Relaxed point defects in MgN16B16 (P3m1)

Each is one defect in a periodic cell, named by the atoms that it adds and removes. Nearby atoms may have rearranged, and its site needn't be the most stable one. Unless it was free, the lattice is the bulk crystal's, which may come from another functional.

One N vacancy (B192Mg12N191), relaxed in r2SCAN:
395
Lattice="-7.7073 -4.4498 0 7.7073 -4.4498 0 0 0 35.1345" pbc="T T T"
Mg -1.285 -6.675 0.074
Mg 1.285 -6.675 0.074
Mg 0 -4.45 0.07
Mg -5.138 -4.45 0.074
Mg -2.569 -4.45 0.072
Mg 2.569 -4.45 0.072
Mg 5.138 -4.45 0.074
Mg -3.853 -2.225 0.07
Mg -1.285 -2.225 0.074
Mg 1.285 -2.225 0.074
Mg 3.853 -2.225 0.07
Mg 0 0 0.066
N 0 -7.421 1.507
N -3.855 -5.191 1.495
N -1.284 -5.193 1.495
N 1.284 -5.193 1.495
N 3.855 -5.191 1.495
N -5.139 -2.967 1.493
N -2.568 -2.965 1.495
N 0 -2.965 1.493
N 2.568 -2.965 1.495
N 5.139 -2.967 1.493
N -1.281 -0.739 1.507
N 1.281 -0.739 1.507
B -2.571 -5.933 2.144
B 0 -5.934 2.148
B 2.571 -5.933 2.144
B -3.853 -3.707 2.144
B -1.283 -3.71 2.144
B 1.283 -3.71 2.144
B 3.853 -3.707 2.144
B -2.568 -1.483 2.148
B 2.568 -1.483 2.148
B -6.435 -3.715 2.153
B 6.435 -3.715 2.153
B 0 -1.469 2.153
B -2.584 -5.928 3.885
B 0 -5.94 3.888
B 2.584 -5.928 3.885
B -6.328 -3.653 3.871
B -3.842 -3.698 3.885
B -1.281 -3.723 3.885
B 1.281 -3.723 3.885
B 3.842 -3.698 3.885
B 6.328 -3.653 3.871
B 0 -1.593 3.871
B -2.563 -1.48 3.888
B 2.563 -1.48 3.888
N -1.277 -6.693 4.442
N 1.277 -6.693 4.442
N 0 -4.458 4.437
N -5.157 -4.447 4.442
N -2.569 -4.45 4.438
N 2.569 -4.45 4.438
N 5.157 -4.447 4.442
N -3.847 -2.221 4.437
N -1.273 -2.21 4.442
N 1.273 -2.21 4.442
N 3.847 -2.221 4.437
B -1.29 -6.678 5.987
B 1.29 -6.678 5.987
B 0 -4.455 5.982
B -5.138 -4.444 5.987
B -2.569 -4.45 5.982
B 2.569 -4.45 5.982
B 5.138 -4.444 5.987
B -3.849 -2.222 5.982
B -1.279 -2.228 5.987
B 1.279 -2.228 5.987
B 3.849 -2.222 5.982
B 0 0 6.056
N 0 -7.428 6.503
N -3.858 -5.189 6.514
N -1.285 -5.196 6.514
N 1.285 -5.196 6.514
N 3.858 -5.189 6.514
N -5.136 -2.966 6.517
N -2.565 -2.964 6.514
N 0 -2.969 6.517
N 2.565 -2.964 6.514
N 5.136 -2.966 6.517
N -1.275 -0.736 6.503
N 1.275 -0.736 6.503
B 0 -7.418 8.073
B -3.854 -5.19 8.065
B -1.286 -5.193 8.065
B 1.286 -5.193 8.065
B 3.854 -5.19 8.065
B -5.135 -2.965 8.067
B -2.567 -2.967 8.065
B 0 -2.97 8.067
B 2.567 -2.967 8.065
B 5.135 -2.965 8.067
B -1.283 -0.741 8.073
B 1.283 -0.741 8.073
N -2.57 -5.933 8.595
N 0 -5.936 8.593
N 2.57 -5.933 8.595
N -6.423 -3.708 8.595
N -3.853 -3.707 8.595
N -1.284 -3.709 8.595
N 1.284 -3.709 8.595
N 3.853 -3.707 8.595
N 6.423 -3.708 8.595
N -2.567 -1.482 8.593
N 0 -1.483 8.595
N 2.567 -1.482 8.593
B -2.57 -5.933 10.148
B 0 -5.934 10.148
B 2.57 -5.933 10.148
B -3.853 -3.708 10.148
B -1.285 -3.709 10.148
B 1.285 -3.709 10.148
B 3.853 -3.708 10.148
B -2.568 -1.483 10.148
B 2.568 -1.483 10.148
B -6.422 -3.708 10.15
B 6.422 -3.708 10.15
B 0 -1.484 10.15
N -1.285 -6.675 10.676
N 1.285 -6.675 10.676
N 0 -4.451 10.675
N -5.138 -4.45 10.676
N -2.569 -4.45 10.676
N 2.569 -4.45 10.676
N 5.138 -4.45 10.676
N -3.853 -2.224 10.675
N -1.284 -2.225 10.676
N 1.284 -2.225 10.676
N 3.853 -2.224 10.675
N 0 0 10.676
B -1.285 -6.675 12.229
B 1.285 -6.675 12.229
B 0 -4.45 12.229
B -5.138 -4.45 12.229
B -2.569 -4.45 12.229
B 2.569 -4.45 12.229
B 5.138 -4.45 12.229
B -3.853 -2.225 12.229
B -1.285 -2.225 12.229
B 1.285 -2.225 12.229
B 3.853 -2.225 12.229
B 0 0 12.23
N 0 -7.416 12.757
N -3.854 -5.191 12.757
N -1.285 -5.192 12.757
N 1.285 -5.192 12.757
N 3.854 -5.191 12.757
N -5.138 -2.966 12.757
N -2.569 -2.967 12.757
N 0 -2.967 12.757
N 2.569 -2.967 12.757
N 5.138 -2.966 12.757
N -1.285 -0.742 12.757
N 1.285 -0.742 12.757
B 0 -7.416 14.31
B -3.854 -5.191 14.31
B -1.285 -5.191 14.31
B 1.285 -5.191 14.31
B 3.854 -5.191 14.31
B -5.138 -2.966 14.31
B -2.569 -2.967 14.31
B 0 -2.967 14.31
B 2.569 -2.967 14.31
B 5.138 -2.966 14.31
B -1.285 -0.742 14.31
B 1.285 -0.742 14.31
N -2.569 -5.933 14.838
N 0 -5.933 14.838
N 2.569 -5.933 14.838
N -6.423 -3.708 14.838
N -3.854 -3.708 14.838
N -1.285 -3.708 14.838
N 1.285 -3.708 14.838
N 3.854 -3.708 14.838
N 6.423 -3.708 14.838
N -2.569 -1.483 14.838
N 0 -1.483 14.838
N 2.569 -1.483 14.838
B -2.569 -5.933 16.391
B 0 -5.933 16.391
B 2.569 -5.933 16.391
B -6.423 -3.708 16.391
B -3.854 -3.708 16.391
B -1.285 -3.708 16.391
B 1.285 -3.708 16.391
B 3.854 -3.708 16.391
B 6.423 -3.708 16.391
B -2.569 -1.483 16.391
B 0 -1.483 16.391
B 2.569 -1.483 16.391
N -1.285 -6.675 16.919
N 1.285 -6.675 16.919
N -5.138 -4.45 16.919
N -2.569 -4.45 16.919
N 0 -4.45 16.919
N 2.569 -4.45 16.919
N 5.138 -4.45 16.919
N -3.854 -2.225 16.919
N -1.285 -2.225 16.919
N 1.285 -2.225 16.919
N 3.854 -2.225 16.919
N 0 0 16.918
B -1.285 -6.675 18.472
B 1.285 -6.675 18.472
B -5.138 -4.45 18.472
B -2.569 -4.45 18.472
B 0 -4.45 18.472
B 2.569 -4.45 18.472
B 5.138 -4.45 18.472
B -3.854 -2.225 18.472
B -1.285 -2.225 18.472
B 1.285 -2.225 18.472
B 3.854 -2.225 18.472
B 0 0 18.472
N 0 -7.416 18.999
N -3.854 -5.191 18.999
N -1.285 -5.191 18.999
N 1.285 -5.191 18.999
N 3.854 -5.191 18.999
N -5.138 -2.967 18.999
N -2.569 -2.967 18.999
N 0 -2.967 18.999
N 2.569 -2.967 18.999
N 5.138 -2.967 18.999
N -1.285 -0.742 18.999
N 1.285 -0.742 18.999
B 0 -7.416 20.553
B -3.854 -5.191 20.553
B -1.285 -5.191 20.553
B 1.285 -5.191 20.553
B 3.854 -5.191 20.553
B -5.138 -2.967 20.553
B -2.569 -2.967 20.553
B 0 -2.967 20.553
B 2.569 -2.967 20.553
B 5.138 -2.967 20.553
B -1.285 -0.742 20.553
B 1.285 -0.742 20.553
N -2.569 -5.933 21.08
N 0 -5.933 21.08
N 2.569 -5.933 21.08
N -6.423 -3.708 21.08
N -3.854 -3.708 21.08
N -1.285 -3.708 21.08
N 1.285 -3.708 21.08
N 3.854 -3.708 21.08
N 6.423 -3.708 21.08
N -2.569 -1.483 21.08
N 0 -1.483 21.08
N 2.569 -1.483 21.08
B -2.569 -5.933 22.634
B 0 -5.933 22.634
B 2.569 -5.933 22.634
B -6.423 -3.708 22.634
B -3.854 -3.708 22.634
B -1.285 -3.708 22.634
B 1.285 -3.708 22.634
B 3.854 -3.708 22.634
B 6.423 -3.708 22.634
B -2.569 -1.483 22.634
B 0 -1.483 22.634
B 2.569 -1.483 22.634
N -1.285 -6.675 23.161
N 1.285 -6.675 23.161
N -5.138 -4.45 23.161
N -2.569 -4.45 23.161
N 0 -4.45 23.161
N 2.569 -4.45 23.161
N 5.138 -4.45 23.161
N -3.854 -2.225 23.161
N -1.285 -2.225 23.161
N 1.285 -2.225 23.161
N 3.854 -2.225 23.161
N 0 0 23.161
B -1.285 -6.675 24.715
B 1.285 -6.675 24.715
B -5.138 -4.45 24.715
B -2.569 -4.45 24.715
B 0 -4.45 24.715
B 2.569 -4.45 24.715
B 5.138 -4.45 24.715
B -3.854 -2.225 24.715
B -1.285 -2.225 24.715
B 1.285 -2.225 24.715
B 3.854 -2.225 24.715
B 0 0 24.715
N 0 -7.416 25.242
N -3.854 -5.191 25.242
N -1.285 -5.191 25.242
N 1.285 -5.191 25.242
N 3.854 -5.191 25.242
N -5.138 -2.967 25.242
N -2.569 -2.967 25.242
N 0 -2.967 25.242
N 2.569 -2.967 25.242
N 5.138 -2.967 25.242
N -1.285 -0.742 25.242
N 1.285 -0.742 25.242
B 0 -7.416 26.796
B -3.854 -5.191 26.796
B -1.285 -5.191 26.796
B 1.285 -5.191 26.796
B 3.854 -5.191 26.796
B -5.138 -2.967 26.796
B -2.569 -2.967 26.796
B 0 -2.967 26.796
B 2.569 -2.967 26.796
B 5.138 -2.967 26.796
B -1.285 -0.742 26.796
B 1.285 -0.742 26.796
N -2.569 -5.933 27.324
N 0 -5.933 27.324
N 2.569 -5.933 27.324
N -6.423 -3.708 27.324
N -3.854 -3.708 27.324
N -1.285 -3.708 27.324
N 1.285 -3.708 27.324
N 3.854 -3.708 27.324
N 6.423 -3.708 27.324
N -2.569 -1.483 27.324
N 0 -1.483 27.324
N 2.569 -1.483 27.324
B -2.569 -5.933 28.876
B 0 -5.933 28.876
B 2.569 -5.933 28.876
B -6.423 -3.708 28.876
B -3.854 -3.708 28.876
B -1.285 -3.708 28.876
B 1.285 -3.708 28.876
B 3.854 -3.708 28.876
B 6.423 -3.708 28.876
B -2.569 -1.483 28.876
B 0 -1.483 28.876
B 2.569 -1.483 28.876
N -1.284 -6.675 29.405
N 1.284 -6.675 29.405
N -5.138 -4.45 29.405
N -2.569 -4.45 29.405
N 0 -4.45 29.405
N 2.569 -4.45 29.405
N 5.138 -4.45 29.405
N -3.854 -2.225 29.405
N -1.285 -2.225 29.405
N 1.285 -2.225 29.405
N 3.854 -2.225 29.405
N 0 0 29.405
B -1.285 -6.675 30.955
B 1.285 -6.675 30.955
B -5.138 -4.45 30.955
B -2.569 -4.45 30.955
B 0 -4.45 30.955
B 2.569 -4.45 30.955
B 5.138 -4.45 30.955
B -3.854 -2.225 30.955
B -1.284 -2.225 30.955
B 1.284 -2.225 30.955
B 3.854 -2.225 30.955
B 0 0 30.955
N 0 -7.416 31.487
N -3.854 -5.191 31.486
N -1.284 -5.192 31.486
N 1.284 -5.192 31.486
N 3.854 -5.191 31.486
N -5.138 -2.967 31.486
N -2.569 -2.966 31.486
N 0 -2.966 31.486
N 2.569 -2.966 31.486
N 5.138 -2.967 31.486
N -1.284 -0.742 31.487
N 1.284 -0.742 31.487
B 0 -7.416 33.031
B -3.854 -5.191 33.03
B -1.285 -5.192 33.03
B 1.285 -5.192 33.03
B 3.854 -5.191 33.03
B -5.138 -2.966 33.03
B -2.569 -2.967 33.03
B 0 -2.967 33.03
B 2.569 -2.967 33.03
B 5.138 -2.966 33.03
B -1.285 -0.742 33.031
B 1.285 -0.742 33.031
N -2.569 -5.933 33.589
N 0 -5.934 33.591
N 2.569 -5.933 33.589
N -6.423 -3.708 33.592
N -3.854 -3.708 33.589
N -1.284 -3.708 33.589
N 1.284 -3.708 33.589
N 3.854 -3.708 33.589
N 6.423 -3.708 33.592
N -2.568 -1.483 33.591
N 0 -1.483 33.592
N 2.568 -1.483 33.591
